Relaxed structures from a DFT study of one triplet O2 molecule in amorphous SiO2 of low density

They can include metastable forms, forms that only their symmetry keeps from distorting, and reference structures, such as a clean host or a free molecule. Many lattices were held, and may come from another functional. Learned potentials proposed many of the starting structures, and made any amorphous part.

A cell of the film with one added O2 (74 O and 36 Si atoms, net moment 2 μB), relaxed in r2SCAN+rVV10:
110
Lattice="12.0063 -0.0987 -0.417 -0.0958 12.1549 0.129 -0.4126 0.1279 12.502" pbc="T T T"
O 10.198 1.199 -0.21
O 7.921 2.514 -0.071
Si 7.586 4.073 -0.033
O 1.882 4.343 0.018
Si 10.817 10.117 0.107
O 11.827 11.391 0.126
O 1.631 7.005 0.296
O 11.702 8.776 0.278
O 7.892 12.045 0.292
O 8.921 4.932 0.36
O 0.769 1.861 0.5
Si 0.596 3.472 0.508
Si 1.283 8.528 0.713
O 7.244 9.524 0.701
Si 7.138 7.914 0.775
O 6.463 4.312 1.112
O 9.696 10.313 1.259
Si 8.126 10.762 1.265
O 8.525 7.333 1.404
Si 9.123 5.854 1.689
O 5.881 7.521 1.722
O 0.214 3.984 1.974
O 10.673 5.96 2.101
O 1.811 8.688 2.233
Si 6.733 4.466 2.698
O 7.696 11.116 2.797
O 8.224 5.14 2.853
Si -0.009 5.226 2.967
O 1.257 6.224 3.036
Si 5.304 7.026 3.159
O 3.721 7.226 3.246
O 11.748 1.187 3.324
O 5.599 5.433 3.307
Si 2.152 7.548 3.338
O 6.731 2.999 3.369
O 8.558 1.085 4.008
O 11.767 4.443 3.986
Si 8.335 11.608 4.212
O 6.042 7.858 4.357
O 9.7 10.736 4.405
O 11.723 1.206 4.548
Si 7.534 2.243 4.549
O 8.666 8.25 4.497
O 11.313 8.59 4.684
O 1.81 8.084 4.824
Si 9.871 9.236 5.014
Si 7.365 7.578 5.243
O 8.337 3.378 5.35
Si 11.412 5.01 5.447
O 7.402 5.962 5.391
O 6.459 1.533 5.529
O 9.879 5.468 5.508
O 7.451 11.33 5.567
Si 0.56 7.97 5.846
Si 8.452 4.866 5.936
O 0.299 6.409 6.169
Si 6.519 0.112 6.301
O 4.992 11.522 6.306
O 11.618 3.821 6.492
O 9.777 9.324 6.632
O 7.407 8.198 6.76
O 3.277 9.58 7.116
O 2.56 12.133 7.194
O 0.891 8.649 7.28
Si 3.806 11.089 7.293
O 8.246 4.736 7.541
Si 8.823 8.419 7.564
O 1.356 2.21 7.831
O 9.526 6.982 7.845
O 6.928 0.433 7.853
O 10.798 1.675 7.892
Si -0.071 2.931 8.111
Si 2.237 8.851 8.141
Si 1.853 0.732 8.257
Si 8.769 5.79 8.647
O 2.868 7.448 8.664
Si 11.129 0.37 8.815
O 4.417 11.13 8.791
O 0.429 12.028 8.782
O 9.812 11.478 8.922
O 8.675 9.097 8.994
Si 6.959 0.341 9.484
O 2.904 0.894 9.497
O 0.003 3.771 9.481
O 7.617 6.508 9.502
O 1.975 9.744 9.496
O 9.749 4.997 9.623
O 5.067 6.538 9.799
Si 8.889 10.457 9.792
O 7.381 11.009 9.989
Si 4.038 12.081 10.047
Si 11.203 4.588 10.113
Si 3.604 7.114 10.073
O 5.527 0.697 10.191
O 11.446 0.852 10.324
O 8.027 1.287 10.281
Si 6.451 6.318 10.587
O 0.128 5.986 10.788
O 2.776 6.021 10.917
O 3.683 8.468 10.976
Si 2.687 9.749 10.981
O 6.56 4.78 11.098
O 9.611 10.182 11.198
O 3.53 11.111 11.235
O 11.008 3.813 11.519
Si 1.423 5.914 11.767
O 6.546 7.381 11.807
Si 11.291 0.861 11.926
Si 8.221 1.308 11.912
O 1.603 9.641 12.164

A cell of the film with one added O2 (74 O and 36 Si atoms, net moment 2 μB), relaxed in r2SCAN+rVV10:
110
Lattice="12.0063 -0.0987 -0.417 -0.0958 12.1549 0.129 -0.4126 0.1279 12.502" pbc="T T T"
O 10.186 1.205 -0.223
O 7.909 2.522 -0.089
Si 7.574 4.081 -0.048
O 1.864 4.353 0.004
Si 10.805 10.125 0.095
O 11.816 11.398 0.116
O 8.908 4.94 0.344
O 1.623 7.015 0.283
O 11.691 8.784 0.268
O 7.88 12.052 0.277
O 0.758 1.868 0.487
Si 0.581 3.479 0.494
Si 1.272 8.537 0.703
O 7.23 9.533 0.69
Si 7.123 7.922 0.762
O 6.452 4.319 1.098
O 9.683 10.321 1.246
Si 8.114 10.771 1.252
O 8.51 7.341 1.389
Si 9.11 5.863 1.673
O 5.867 7.528 1.71
O 0.196 3.988 1.96
O 10.662 5.97 2.081
O 1.797 8.693 2.225
Si 6.724 4.471 2.684
O 8.214 5.146 2.839
O 7.687 11.127 2.784
Si -0.024 5.233 2.95
O 1.246 6.226 3.017
Si 5.292 7.031 3.147
O 3.709 7.229 3.234
O 5.59 5.439 3.294
Si 2.139 7.548 3.326
O 6.725 3.003 3.352
O 8.554 1.092 4.001
O 11.749 4.456 3.971
Si 8.328 11.615 4.2
O 6.027 7.865 4.345
O 2.428 11.149 4.263
O 1.207 11.201 4.328
O 9.691 10.74 4.392
Si 7.524 2.249 4.535
O 8.651 8.256 4.484
O 11.297 8.585 4.669
O 1.796 8.076 4.814
Si 9.859 9.24 5
Si 7.351 7.586 5.231
O 8.319 3.386 5.341
Si 11.396 5.014 5.434
O 7.388 5.97 5.381
O 6.446 1.537 5.511
O 9.864 5.472 5.501
O 7.442 11.335 5.553
Si 0.545 7.97 5.836
Si 8.435 4.872 5.927
O 0.284 6.41 6.166
Si 6.508 0.117 6.286
O 4.982 11.528 6.292
O 11.604 3.815 6.468
O 9.766 9.328 6.618
O 7.394 8.207 6.748
O 3.254 9.596 7.1
O 2.552 12.155 7.187
O 0.875 8.657 7.266
Si 3.792 11.102 7.277
O 8.227 4.742 7.532
Si 8.812 8.425 7.551
O 6.917 0.44 7.838
O 1.345 2.223 7.831
O 9.51 6.986 7.832
O 10.787 1.681 7.88
Si -0.085 2.941 8.1
Si 2.221 8.863 8.127
Si 1.845 0.746 8.253
Si 8.749 5.798 8.637
O 2.855 7.46 8.646
Si 11.119 0.376 8.804
O 4.403 11.137 8.776
O 0.42 12.037 8.77
O 9.804 11.483 8.907
O 8.667 9.102 8.981
Si 6.95 0.347 9.468
O 2.895 0.902 9.493
O -0.021 3.791 9.463
O 7.598 6.521 9.487
O 1.96 9.751 9.485
O 9.724 5.007 9.619
O 5.049 6.543 9.787
Si 8.88 10.463 9.778
O 7.372 11.014 9.973
Si 4.029 12.086 10.035
Si 11.181 4.599 10.103
Si 3.586 7.12 10.057
O 5.519 0.7 10.178
O 11.436 0.859 10.311
O 8.017 1.293 10.265
Si 6.433 6.327 10.574
O 0.102 5.999 10.783
O 2.752 6.027 10.893
O 3.665 8.471 10.964
Si 2.674 9.755 10.969
O 6.546 4.79 11.084
O 9.602 10.19 11.185
O 3.522 11.113 11.222
O 10.991 3.818 11.506
Si 1.405 5.924 11.752
O 6.529 7.39 11.794
Si 11.28 0.868 11.913
Si 8.21 1.315 11.896
O 1.593 9.652 12.155

A cell of the film with one added O2 (74 O and 36 Si atoms, net moment 2 μB), relaxed in r2SCAN+rVV10:
110
Lattice="12.0063 -0.0987 -0.417 -0.0958 12.1549 0.129 -0.4126 0.1279 12.502" pbc="T T T"
O 10.143 1.224 -0.218
O 7.867 2.54 -0.07
Si 7.527 4.098 -0.029
O 1.838 4.359 0.028
Si 10.759 10.137 0.107
O 11.769 11.412 0.124
O 1.569 7.019 0.299
O 11.644 8.795 0.275
O 7.839 12.069 0.289
O 8.86 4.96 0.363
O 0.714 1.881 0.498
Si 0.544 3.492 0.506
Si 1.223 8.543 0.717
O 7.184 9.551 0.714
Si 7.078 7.94 0.786
O 6.405 4.332 1.118
O 9.64 10.335 1.26
Si 8.072 10.789 1.267
O 8.463 7.358 1.419
Si 9.063 5.878 1.696
O 5.817 7.545 1.726
O 0.147 4.004 1.968
O 10.615 5.985 2.102
O 1.742 8.698 2.24
Si 6.676 4.486 2.704
O 7.649 11.154 2.797
O 8.167 5.157 2.859
Si -0.071 5.244 2.965
O 1.2 6.234 3.039
O 4.628 10.515 3.051
Si 5.244 7.048 3.163
O 5.543 5.456 3.312
O 3.66 7.244 3.252
Si 2.09 7.56 3.345
O 6.672 3.018 3.373
O 3.656 10.482 3.795
O 8.507 1.113 4.026
O 11.699 4.461 3.983
Si 8.284 11.636 4.217
O 5.98 7.883 4.36
O 9.646 10.76 4.407
O 8.606 8.275 4.505
Si 7.468 2.263 4.558
O 11.253 8.609 4.699
O 1.746 8.092 4.832
Si 9.812 9.261 5.021
Si 7.302 7.605 5.248
O 8.253 3.4 5.371
Si 11.345 5.022 5.446
O 7.339 5.989 5.399
O 6.387 1.542 5.525
O 9.813 5.479 5.513
O 7.396 11.348 5.567
Si 8.382 4.889 5.948
Si 0.498 7.982 5.856
O 0.232 6.42 6.175
Si 6.461 0.125 6.303
O 4.941 11.522 6.318
O 11.555 3.826 6.483
O 9.711 9.359 6.638
O 7.34 8.228 6.764
O 3.226 9.578 7.131
O 2.503 12.129 7.192
O 0.835 8.655 7.291
Si 3.752 11.089 7.3
O 8.181 4.767 7.554
Si 8.758 8.449 7.565
O 1.298 2.211 7.807
O 9.466 7.013 7.837
O 6.871 0.454 7.854
O 10.743 1.688 7.89
Si -0.123 2.939 8.1
Si 1.796 0.738 8.248
Si 2.179 8.858 8.155
Si 8.725 5.82 8.651
O 2.804 7.455 8.687
Si 11.073 0.384 8.816
O 4.359 11.141 8.8
O 0.371 12.038 8.78
O 9.753 11.497 8.927
O 8.606 9.12 8.998
Si 6.899 0.366 9.484
O 2.845 0.912 9.487
O -0.032 3.778 9.469
O 7.587 6.532 9.528
O 1.916 9.757 9.505
O 9.728 5.028 9.603
O 5.03 6.577 9.795
Si 8.826 10.479 9.797
O 7.32 11.035 9.995
Si 3.978 12.102 10.047
Si 11.177 4.606 10.097
Si 3.564 7.138 10.088
O 5.466 0.721 10.188
O 11.396 0.87 10.321
O 7.965 1.315 10.279
Si 6.405 6.347 10.596
O 0.115 5.995 10.769
O 2.76 6.042 10.952
O 3.639 8.498 10.982
Si 2.633 9.771 10.989
O 6.499 4.807 11.104
O 9.55 10.2 11.201
O 3.465 11.14 11.24
O 10.968 3.839 11.506
Si 1.39 5.929 11.774
O 6.493 7.408 11.817
Si 11.236 0.882 11.922
Si 8.165 1.334 11.909
O 1.554 9.656 12.175

A cell of the film with one added O2 (74 O and 36 Si atoms, net moment 2 μB), relaxed in r2SCAN+rVV10:
110
Lattice="12.4494 0.5335 -0.5064 0.535 12.3085 0.1234 -0.499 0.114 12.1183" pbc="T T T"
O 7.394 6.503 -0.131
O 11.625 1.926 -0.032
Si 7.788 3.296 0.049
Si 11.584 10.511 0.034
Si 4.274 9.167 0.068
Si 10.78 3.223 0.421
O 11.175 6.371 0.648
O 9.212 2.821 0.675
Si 6.345 5.657 0.788
O 2.92 9.683 0.781
O 10.362 10.08 0.997
O 6.964 4.196 1.119
O 1.23 7.665 1.224
Si 2.056 6.27 1.265
O 5.176 8.557 1.267
O 0.441 10.134 1.491
O 11.479 3.979 1.689
Si 1.695 9.153 1.683
Si 11.992 5.528 1.792
O 1.137 5.135 1.96
O 3.432 6.593 2.069
O 6.027 6.339 2.223
Si 4.818 7.403 2.359
Si 10.293 9.868 2.598
O 8.745 9.586 3.019
O 11.265 8.661 3.053
O 2.142 9.08 3.224
O 11.708 6.11 3.269
O 10.789 11.206 3.394
O 4.63 8.123 3.783
O 6.641 10.901 4.039
Si 11.685 7.503 4.098
O 3.966 10.662 4.094
Si 3.419 9.133 4.205
Si 7.964 10.026 4.369
O 9.532 0.93 4.807
Si 5.268 11.233 4.846
Si 10.393 11.657 4.899
O 4.696 0.52 5.03
O 7.509 8.758 5.247
O 0.691 7.24 5.254
O 10.581 7.465 5.282
O 9.015 10.877 5.285
O 7.033 1.641 5.543
O 2.925 8.646 5.648
Si 8.62 1.758 5.843
O 9.033 3.321 5.753
O 11.566 11.295 5.942
Si 5.612 1.219 6.184
O 5.227 10.447 6.271
Si 1.706 7.867 6.356
O 4.845 2.494 6.805
O 7.543 5.27 6.799
Si 10.206 7.042 6.797
Si 7.451 8.474 6.837
Si 8.879 4.397 6.948
O 10.107 5.43 6.906
O 0.005 2.718 7.002
O 6.211 7.455 7.099
O 2.32 6.652 7.24
O 0.941 9.001 7.214
Si 12.485 10.794 7.157
O 8.855 7.79 7.263
O 8.917 1.21 7.352
O 11.875 2.918 7.522
O 6.417 12.407 7.467
Si 5.983 10.848 7.645
O 5.186 5 7.67
Si 6.438 5.987 7.733
O 7.235 9.819 7.734
O 11.373 7.446 7.814
O 2.923 4.021 7.901
Si 4.488 3.575 7.957
O 0.958 11.48 8.258
O 8.763 3.603 8.356
Si 2.394 5.489 8.372
O 11.597 10.272 8.426
Si 8.672 2.025 8.74
O 0.895 5.276 8.931
O 4.997 10.716 8.907
O 7.214 1.621 9.303
O 6.84 6.261 9.274
O 4.942 2.949 9.39
Si -0.101 6.402 9.494
O 3.342 5.973 9.597
Si 12.386 9.693 9.733
O 9.822 1.735 9.805
Si 1.382 11.664 9.831
O 0.671 7.751 9.953
O 2.943 12.071 9.952
Si 5.841 1.811 10.145
Si 4.467 11.545 10.194
O 4.939 0.478 10.302
O 11.621 6.357 10.273
O -0.114 0.411 10.484
O 1.129 10.221 10.548
O 9.074 6.575 10.59
Si 7.582 5.972 10.659
Si 10.931 1.102 10.777
O 7.575 4.361 10.878
O 11.353 9.541 10.972
Si 3.349 6.422 11.136
Si 10.422 5.982 11.238
O 3.507 8.04 11.175
O 10.336 4.371 11.295
O 10.83 12.02 11.406
O 4.48 10.525 11.45
O 6.32 2.225 11.645
O 1.975 5.954 11.878
O 4.531 5.672 11.958

A cell of the film with one added O2 (74 O and 36 Si atoms, net moment 2 μB), relaxed in r2SCAN+rVV10:
110
Lattice="12.4494 0.5335 -0.5064 0.535 12.3085 0.1234 -0.499 0.114 12.1183" pbc="T T T"
O 7.383 6.5 -0.124
O 11.617 1.927 -0.02
Si 11.574 10.512 0.043
Si 7.778 3.295 0.058
Si 4.265 9.17 0.076
Si 10.771 3.225 0.432
O 9.203 2.822 0.685
O 11.163 6.372 0.658
Si 6.333 5.654 0.795
O 2.908 9.682 0.787
O 10.351 10.081 1.005
O 6.952 4.194 1.126
O 1.218 7.666 1.237
Si 2.046 6.272 1.274
O 5.165 8.561 1.277
O 0.43 10.136 1.501
O 11.468 3.981 1.701
Si 1.685 9.154 1.692
Si 11.983 5.53 1.801
O 1.127 5.133 1.964
O 3.421 6.595 2.078
O 6.016 6.34 2.229
Si 4.808 7.404 2.367
Si 10.283 9.868 2.606
O 8.735 9.585 3.027
O 11.257 8.662 3.06
O 2.134 9.083 3.233
O 11.703 6.113 3.278
O 10.778 11.206 3.403
O 4.621 8.123 3.792
O 6.633 10.902 4.047
Si 11.679 7.506 4.106
O 3.959 10.664 4.099
Si 3.411 9.136 4.213
Si 7.954 10.024 4.377
O 9.517 0.928 4.814
Si 5.26 11.235 4.854
Si 10.382 11.656 4.908
O 4.688 0.521 5.038
O 0.685 7.245 5.261
O 10.577 7.471 5.293
O 7.497 8.758 5.255
O 9.006 10.874 5.295
O 7.022 1.644 5.556
O 2.918 8.651 5.657
O 9.023 3.322 5.758
Si 8.61 1.759 5.852
O 11.556 11.296 5.95
Si 5.601 1.22 6.194
O 5.217 10.448 6.278
Si 1.699 7.872 6.364
O 4.831 2.495 6.812
O 7.535 5.268 6.809
Si 10.197 7.045 6.805
Si 7.441 8.474 6.845
O 10.101 5.431 6.906
Si 8.874 4.399 6.952
O 6.202 7.454 7.107
O 2.312 6.657 7.248
O 0.932 9.005 7.223
Si 12.475 10.796 7.166
O 8.845 7.791 7.269
O 8.912 1.213 7.361
O 6.405 12.407 7.476
O 5.176 5.002 7.673
Si 6.429 5.987 7.741
O 7.223 9.819 7.742
Si 5.971 10.848 7.654
O 11.359 7.448 7.828
O 2.913 4.025 7.908
Si 4.477 3.578 7.963
O 0.947 11.483 8.267
O 8.769 3.605 8.362
Si 2.384 5.493 8.38
O 11.587 10.274 8.434
Si 8.663 2.028 8.749
O 0.885 5.281 8.938
O 4.983 10.718 8.914
O 7.202 1.628 9.305
O 6.831 6.259 9.282
O 4.936 2.955 9.396
Si -0.11 6.405 9.505
O 3.333 5.976 9.605
Si 12.376 9.696 9.742
O 9.808 1.736 9.818
Si 1.37 11.668 9.84
O 0.662 7.755 9.961
O 2.931 12.076 9.962
Si 5.83 1.815 10.151
Si 4.455 11.548 10.202
O 4.928 0.482 10.304
O 11.615 6.36 10.286
O -0.127 0.415 10.49
O 9.066 6.574 10.598
O 1.118 10.225 10.557
Si 7.574 5.97 10.668
Si 10.92 1.104 10.788
O 2.038 2.944 10.884
O 7.567 4.359 10.886
O 11.343 9.542 10.98
Si 3.341 6.427 11.143
Si 10.414 5.983 11.248
O 3.503 8.044 11.182
O 10.331 4.372 11.306
O 10.82 12.021 11.416
O 4.469 10.53 11.46
O 6.314 2.222 11.651
O 2.854 2.607 11.733
O 1.965 5.963 11.885
O 4.519 5.67 11.964

A cell of the film with one added O2 (74 O and 36 Si atoms, net moment 2 μB), relaxed in r2SCAN+rVV10:
110
Lattice="12.4494 0.5335 -0.5064 0.535 12.3085 0.1234 -0.499 0.114 12.1183" pbc="T T T"
O 7.409 6.519 -0.15
O 11.633 1.941 -0.048
Si 7.798 3.313 0.028
Si 4.285 9.186 0.048
Si 11.593 10.526 0.016
Si 10.791 3.241 0.404
O 11.186 6.388 0.63
O 9.222 2.84 0.657
Si 6.356 5.675 0.767
O 2.931 9.704 0.761
O 10.37 10.099 0.979
O 6.972 4.212 1.096
Si 2.068 6.286 1.244
O 1.245 7.682 1.203
O 5.185 8.574 1.247
O 0.449 10.15 1.473
O 11.491 3.996 1.672
Si 1.706 9.171 1.662
Si 12.004 5.546 1.773
O 1.148 5.152 1.939
O 3.443 6.608 2.05
O 6.039 6.358 2.203
Si 4.829 7.419 2.34
Si 10.303 9.885 2.579
O 11.278 8.679 3.031
O 8.755 9.6 2.999
O 11.722 6.129 3.25
O 2.152 9.1 3.203
O 0.781 0.179 3.347
O 10.799 11.222 3.378
O 4.639 8.14 3.764
O 6.652 10.921 4.013
Si 11.7 7.523 4.078
O 3.983 10.681 4.063
Si 3.43 9.154 4.184
Si 7.971 10.042 4.346
O 1.207 11.961 4.57
O 9.541 0.945 4.787
Si 5.28 11.254 4.821
Si 10.399 11.672 4.883
O 4.706 0.54 5.007
O 0.706 7.262 5.232
O 7.513 8.775 5.224
O 10.598 7.488 5.264
O 9.019 10.894 5.264
O 7.042 1.659 5.524
O 2.936 8.674 5.628
O 9.042 3.338 5.73
Si 8.63 1.776 5.822
O 11.558 11.302 5.935
Si 5.621 1.237 6.163
O 5.236 10.466 6.245
Si 1.719 7.891 6.335
O 4.854 2.512 6.785
O 7.557 5.286 6.783
Si 10.218 7.062 6.776
Si 7.459 8.49 6.814
Si 8.894 4.415 6.925
O 10.121 5.448 6.879
O 6.221 7.47 7.078
Si 12.49 10.81 7.142
O 2.334 6.677 7.219
O 8.865 7.809 7.238
O 0.95 9.021 7.195
O 8.93 1.229 7.332
O 6.425 12.423 7.444
Si 5.989 10.865 7.621
O 5.201 5.015 7.653
Si 6.451 6.004 7.715
O 7.24 9.835 7.712
O 11.38 7.465 7.8
Si 4.497 3.593 7.936
O 2.934 4.045 7.875
O 0.963 11.496 8.241
O 8.791 3.62 8.334
Si 2.406 5.512 8.349
O 11.606 10.285 8.412
Si 8.682 2.043 8.72
O 0.907 5.298 8.907
O 5.001 10.735 8.882
O 7.219 1.647 9.274
O 6.854 6.281 9.255
O 4.945 2.966 9.371
Si -0.089 6.421 9.475
O 3.354 5.993 9.576
Si 12.396 9.709 9.719
O 9.825 1.749 9.79
Si 1.389 11.682 9.813
O 0.683 7.769 9.936
O 2.95 12.087 9.935
Si 5.848 1.83 10.122
Si 4.475 11.562 10.172
O 4.949 0.494 10.278
O 11.636 6.372 10.256
O -0.107 0.431 10.463
O 1.136 10.24 10.533
Si 7.596 5.989 10.64
O 9.088 6.591 10.569
Si 10.939 1.118 10.76
O 7.587 4.377 10.857
O 11.363 9.553 10.956
Si 3.36 6.442 11.115
Si 10.435 5.999 11.219
O 3.515 8.06 11.155
O 10.35 4.387 11.277
O 4.492 10.542 11.428
O 10.841 12.035 11.387
O 6.332 2.24 11.621
O 4.544 5.694 11.936
O 1.987 5.97 11.857

A cell of the film with one added O2 (74 O and 36 Si atoms, net moment 2 μB), relaxed in r2SCAN+rVV10:
110
Lattice="12.4494 0.5335 -0.5064 0.535 12.3085 0.1234 -0.499 0.114 12.1183" pbc="T T T"
O 7.384 6.499 -0.124
O 11.613 1.923 -0.03
Si 7.778 3.293 0.049
Si 11.574 10.507 0.038
Si 4.266 9.161 0.07
Si 10.771 3.222 0.424
O 9.202 2.82 0.676
O 11.163 6.368 0.656
Si 6.333 5.652 0.791
O 2.913 9.677 0.787
O 10.352 10.076 1
O 6.951 4.19 1.119
O 1.218 7.663 1.223
Si 2.044 6.268 1.263
O 5.17 8.548 1.265
O 0.431 10.131 1.494
O 11.471 3.975 1.693
Si 1.685 9.148 1.685
Si 11.983 5.524 1.797
O 1.126 5.131 1.957
O 3.419 6.595 2.067
O 6.013 6.331 2.228
Si 4.808 7.399 2.361
Si 10.282 9.862 2.6
O 8.733 9.58 3.02
O 11.255 8.655 3.054
O 2.129 9.074 3.227
O 11.703 6.105 3.274
O 10.777 11.199 3.399
O 4.622 8.125 3.781
O 6.628 10.897 4.04
Si 11.679 7.5 4.101
O 3.952 10.661 4.094
Si 3.408 9.131 4.206
Si 7.95 10.019 4.369
O 2.743 4.661 4.691
O 9.512 0.923 4.806
O 3.86 5.148 4.813
Si 5.255 11.231 4.846
Si 10.377 11.651 4.902
O 4.683 0.518 5.031
O 7.492 8.751 5.245
O 0.684 7.24 5.255
O 10.576 7.466 5.286
O 9.001 10.868 5.288
O 7.017 1.64 5.547
O 2.919 8.642 5.65
Si 8.606 1.755 5.843
O 9.019 3.317 5.752
O 11.551 11.293 5.947
Si 5.597 1.216 6.187
O 5.212 10.444 6.27
Si 1.697 7.868 6.358
O 4.829 2.493 6.806
O 7.534 5.264 6.807
Si 10.195 7.039 6.798
Si 7.437 8.467 6.836
Si 8.872 4.394 6.946
O 10.099 5.426 6.899
O 6.198 7.447 7.099
O 2.309 6.656 7.247
O 0.931 9.003 7.213
Si 12.473 10.793 7.16
O 8.842 7.785 7.261
O 8.906 1.207 7.352
O 6.401 12.403 7.468
Si 5.968 10.843 7.645
O 5.184 4.991 7.692
Si 6.43 5.983 7.74
O 7.219 9.813 7.732
O 11.356 7.443 7.823
O 2.913 4.024 7.897
Si 4.474 3.57 7.963
O 0.947 11.477 8.262
O 8.77 3.599 8.356
Si 2.382 5.489 8.375
O 11.587 10.269 8.429
Si 8.66 2.022 8.741
O 0.883 5.276 8.933
O 4.982 10.711 8.907
O 7.198 1.627 9.296
O 6.837 6.269 9.279
O 4.918 2.937 9.396
Si -0.112 6.401 9.499
O 3.333 5.969 9.6
Si 12.375 9.691 9.737
O 9.805 1.726 9.809
Si 1.371 11.662 9.835
O 0.661 7.751 9.954
O 2.932 12.068 9.957
Si 5.827 1.806 10.146
Si 4.456 11.539 10.196
O 4.933 0.468 10.305
O 11.614 6.358 10.282
O -0.128 0.411 10.483
O 9.066 6.576 10.598
O 1.117 10.22 10.554
Si 7.574 5.972 10.665
Si 10.919 1.098 10.78
O 7.563 4.36 10.879
O 11.342 9.537 10.975
Si 3.339 6.419 11.137
Si 10.414 5.982 11.245
O 3.494 8.037 11.176
O 10.328 4.37 11.299
O 10.82 12.016 11.411
O 4.47 10.519 11.452
O 6.313 2.22 11.643
O 1.964 5.95 11.877
O 4.52 5.669 11.96

A cell of the film with one added O2 (74 O and 36 Si atoms, net moment 2 μB), relaxed in r2SCAN+rVV10:
110
Lattice="12.4494 0.5335 -0.5064 0.535 12.3085 0.1234 -0.499 0.114 12.1183" pbc="T T T"
O 5.049 5.571 -0.13
O 7.414 6.515 -0.096
O 11.639 1.936 -0.006
Si 7.803 3.308 0.078
Si 4.293 9.178 0.101
Si 11.6 10.52 0.066
Si 10.796 3.235 0.448
O 9.228 2.833 0.703
O 11.19 6.382 0.677
Si 6.362 5.668 0.821
O 2.939 9.697 0.813
O 10.377 10.093 1.03
O 6.98 4.207 1.15
O 1.25 7.677 1.25
Si 2.074 6.28 1.294
O 5.193 8.567 1.301
O 0.457 10.144 1.521
O 11.496 3.989 1.716
Si 1.713 9.164 1.712
Si 12.008 5.539 1.82
O 1.152 5.146 1.988
O 3.448 6.603 2.1
O 6.043 6.349 2.256
Si 4.834 7.412 2.392
Si 10.309 9.88 2.63
O 11.282 8.671 3.081
O 8.76 9.599 3.051
O 11.723 6.12 3.297
O 2.157 9.089 3.253
O 10.806 11.216 3.43
O 4.645 8.132 3.816
Si 11.702 7.513 4.126
O 3.982 10.672 4.122
O 6.656 10.914 4.07
Si 3.433 9.143 4.235
Si 7.979 10.038 4.4
O 9.541 0.942 4.834
Si 5.281 11.245 4.877
Si 10.406 11.671 4.933
O 4.704 0.531 5.061
O 0.71 7.247 5.279
O 10.601 7.479 5.312
O 7.523 8.769 5.276
O 9.029 10.889 5.318
O 7.04 1.649 5.564
O 2.938 8.662 5.679
O 9.031 3.336 5.776
Si 8.627 1.771 5.868
O 11.578 11.313 5.978
Si 5.623 1.23 6.213
O 5.241 10.458 6.301
Si 1.72 7.879 6.383
O 4.859 2.507 6.835
O 7.565 5.288 6.837
Si 10.223 7.053 6.824
O 10.128 5.44 6.926
Si 7.467 8.486 6.867
Si 8.898 4.409 6.974
O 6.227 7.468 7.131
O 0.946 9.009 7.239
Si 12.497 10.803 7.189
O 11.671 2.655 7.302
O 2.335 6.668 7.27
O 8.873 7.802 7.291
O 8.919 1.221 7.377
O 6.429 12.419 7.496
O 5.209 5.01 7.702
Si 5.998 10.859 7.675
Si 6.456 6.002 7.767
O 11.388 7.456 7.844
O 7.251 9.832 7.763
O 0.427 2.297 7.933
O 2.943 4.04 7.926
Si 4.505 3.588 7.986
O 0.98 11.48 8.292
O 8.791 3.613 8.383
Si 2.412 5.505 8.402
O 11.611 10.282 8.46
Si 8.685 2.036 8.767
O 5.013 10.727 8.937
O 0.913 5.289 8.961
O 7.225 1.64 9.329
O 6.853 6.279 9.31
O 4.951 2.96 9.421
Si -0.084 6.415 9.523
O 3.361 5.988 9.627
O 9.832 1.739 9.833
Si 12.399 9.703 9.767
Si 1.399 11.671 9.865
O 0.687 7.763 9.983
O 2.958 12.078 9.988
Si 5.853 1.824 10.174
Si 4.484 11.554 10.226
O 4.955 0.489 10.333
O 11.638 6.368 10.303
O -0.101 0.421 10.509
O 9.091 6.588 10.619
O 1.141 10.231 10.586
Si 7.598 5.986 10.693
Si 10.944 1.11 10.805
O 7.589 4.374 10.908
O 11.366 9.548 11.005
Si 3.368 6.434 11.166
O 3.524 8.052 11.208
O 10.353 4.382 11.322
Si 10.438 5.994 11.267
O 10.846 12.028 11.435
O 4.501 10.534 11.482
O 6.335 2.237 11.673
O 1.994 5.963 11.907
